Relaxed surfaces of YHf2N3 (P-3m1)

Miller indices refer to the conventional cell with roughly a = 3.3 Å, c = 8.1 Å. A slab's termination, or an adsorbate's site, needn't be the most stable one. Unless it was free, the lattice is the bulk crystal's, which may come from another functional.

A (0001) slab (4 Hf, 6 N and 2 Y atoms), relaxed in RPBE:
12
Lattice="3.2965 0 0 0 5.7097 0 0 0 23.4655" pbc="T T F"
Y 0 5.52 7.811
N 1.648 0.864 9.155
N 0 3.878 9.297
Hf 0 1.912 10.308
Hf 1.648 4.712 10.449
N 0 0.045 11.749
N 1.648 2.81 11.717
Hf 0 3.852 13.017
Hf 1.648 0.943 13.158
N 1.648 4.687 14.168
N 0 1.991 14.311
Y 1.648 3.045 15.655

A (0001) slab with H added as an adsorbate (1 H, 8 Hf, 12 N and 4 Y atoms), relaxed in RPBE with the first 14 atoms held:
25
Lattice="3.2965 5.7097 0 -3.2965 5.7097 0 0 0 23.4655" pbc="T T F"
Y 0 5.52 6.561
Y 0 11.229 6.561
N -1.648 6.573 7.905
N 1.648 6.573 7.905
N 0 3.878 8.047
N 0 9.588 8.047
Hf 0 1.912 9.058
Hf 0 7.621 9.058
Hf -1.648 4.712 9.199
Hf 1.648 4.712 9.199
N 0 0.045 10.499
N 0 5.755 10.499
N -1.648 8.519 10.467
N 1.648 8.519 10.467
Hf 0 3.855 11.754
Hf 0 9.557 11.777
Hf -1.642 6.648 11.904
Hf 1.642 6.649 11.904
N -1.644 4.687 12.92
N 1.644 4.687 12.92
N 0 1.974 13.056
N 0 7.693 13.072
Y -1.602 3.028 14.391
Y 1.602 3.027 14.39
H 0.001 3.191 15.923

A (0001) slab with N added as an adsorbate (8 Hf, 13 N and 4 Y atoms), relaxed in RPBE with the first 14 atoms held:
25
Lattice="3.2965 5.7097 0 -3.2965 5.7097 0 0 0 23.4655" pbc="T T F"
Y 0 5.52 6.561
Y 0 11.229 6.561
N -1.648 6.573 7.905
N 1.648 6.573 7.905
N 0 3.878 8.047
N 0 9.588 8.047
Hf 0 1.912 9.058
Hf 0 7.621 9.058
Hf -1.648 4.712 9.199
Hf 1.648 4.712 9.199
N 0 0.045 10.499
N 0 5.755 10.499
N -1.648 8.519 10.467
N 1.648 8.519 10.467
Hf 0 3.846 11.797
Hf 0 9.538 11.814
Hf -1.642 6.647 11.936
Hf 1.642 6.647 11.935
N -1.652 4.703 12.879
N 1.652 4.703 12.879
N 0 1.994 13.019
N 0 7.642 12.991
Y -1.568 3.052 14.557
Y 1.57 3.056 14.56
N 0 3.285 15.824
